Relaxed structures: SnS2

In SnS2, one Sn atom in 12 (site 1 of 2) was replaced by Zr or Ir. All runs used one cell of 36 atoms, in which the atoms and the lattice relaxed.

Zr substituting for Sn (site 1 of 2) in SnS2 (R-3m), 1 in 12, relaxed in r2SCAN+D3(BJ) (doubtful):
{"group": "R-3m", "cell": {"a": 7.327, "c": 53.568}, "sites": [["S", "6c", 0, 0, 0.1384], ["S", "6c", 0, 0, 0.2493], ["S", "6c", 0, 0, 0.3604], ["S", "18h", 0.0001, 0.5, 0.2494], ["S", "18h", 0.0002, 0.5001, 0.1385], ["S", "18h", 0.0014, 0.5007, 0.3608], ["Sn", "6c", 0, 0, 0.4446], ["Sn", "9e", 0, 0.5, 0], ["Sn", "18h", 0.0003, 0.5001, 0.4446], ["Zr", "3a", 0, 0, 0]]}

Zr substituting for Sn (site 1 of 2) in SnS2 (R-3m), 1 in 12, relaxed in rVV10:
{"group": "R-3m", "cell": {"a": 7.484, "c": 52.646}, "sites": [["S", "6c", 0, 0, 0.1396], ["S", "6c", 0, 0, 0.2501], ["S", "6c", 0, 0, 0.3614], ["S", "18h", 0.0002, 0.5001, 0.1398], ["S", "18h", 0.0004, 0.5002, 0.2502], ["S", "18h", 0.0016, 0.5008, 0.6384], ["Sn", "6c", 0, 0, 0.4449], ["Sn", "9e", 0, 0.5, 0], ["Sn", "18h", 0.0005, 0.5002, 0.4448], ["Zr", "3a", 0, 0, 0]]}

Zr substituting for Sn (site 1 of 2) in SnS2 (R-3m), 1 in 12, relaxed in HSE06+D3(BJ):
{"group": "R-3m", "cell": {"a": 7.25, "c": 51.748}, "sites": [["S", "6c", 0, 0, 0.1393], ["S", "6c", 0, 0, 0.25], ["S", "6c", 0, 0, 0.3611], ["S", "18h", 0.0001, 0.5, 0.2501], ["S", "18h", 0.0003, 0.5001, 0.1393], ["S", "18h", 0.0016, 0.5008, 0.3617], ["Sn", "6c", 0, 0, 0.4446], ["Sn", "9e", 0, 0.5, 0], ["Sn", "18h", 0.0003, 0.5001, 0.4446], ["Zr", "3a", 0, 0, 0]]}

Ir substituting for Sn (site 1 of 2) in SnS2 (R-3m), 1 in 12, spin-polarized, relaxed in r2SCAN+D3(BJ):
{"group": "R-3m", "cell": {"a": 7.314, "c": 52.685}, "sites": [["Ir", "3a", 0, 0, 0], ["S", "6c", 0, 0, 0.138], ["S", "6c", 0, 0, 0.251], ["S", "6c", 0, 0, 0.3613], ["S", "18h", 0, 0.5, 0.7492], ["S", "18h", 0.0004, 0.5002, 0.862], ["S", "18h", 0.022, 0.511, 0.6412], ["Sn", "6c", 0, 0, 0.4437], ["Sn", "9e", 0, 0.5, 0], ["Sn", "18h", 0.0001, 0.5, 0.5564]]}

Ir substituting for Sn (site 1 of 2) in SnS2 (R-3m), 1 in 12, spin-polarized, relaxed in rVV10:
{"group": "R-3m", "cell": {"a": 7.487, "c": 51.417}, "sites": [["Ir", "3a", 0, 0, 0], ["S", "6c", 0, 0, 0.1393], ["S", "6c", 0, 0, 0.2522], ["S", "6c", 0, 0, 0.3626], ["S", "18h", 0, 0.5, 0.7481], ["S", "18h", 0.0007, 0.5004, 0.8607], ["S", "18h", 0.0245, 0.5122, 0.6402], ["Sn", "6c", 0, 0, 0.4438], ["Sn", "9e", 0, 0.5, 0], ["Sn", "18h", 0.0001, 0.5, 0.5564]]}

Ir substituting for Sn (site 1 of 2) in SnS2 (R-3m), 1 in 12, spin-polarized, relaxed in HSE06+D3(BJ):
{"group": "R-3m", "cell": {"a": 7.236, "c": 50.957}, "sites": [["Ir", "3a", 0, 0, 0], ["S", "6c", 0, 0, 0.1389], ["S", "6c", 0, 0, 0.2517], ["S", "6c", 0, 0, 0.3619], ["S", "18h", 0.0001, 0.5, 0.7486], ["S", "18h", 0.0006, 0.5003, 0.8611], ["S", "18h", 0.0213, 0.5107, 0.6404], ["Sn", "6c", 0, 0, 0.4438], ["Sn", "9e", 0, 0.5, 0], ["Sn", "18h", 0.0002, 0.5001, 0.5564]]}
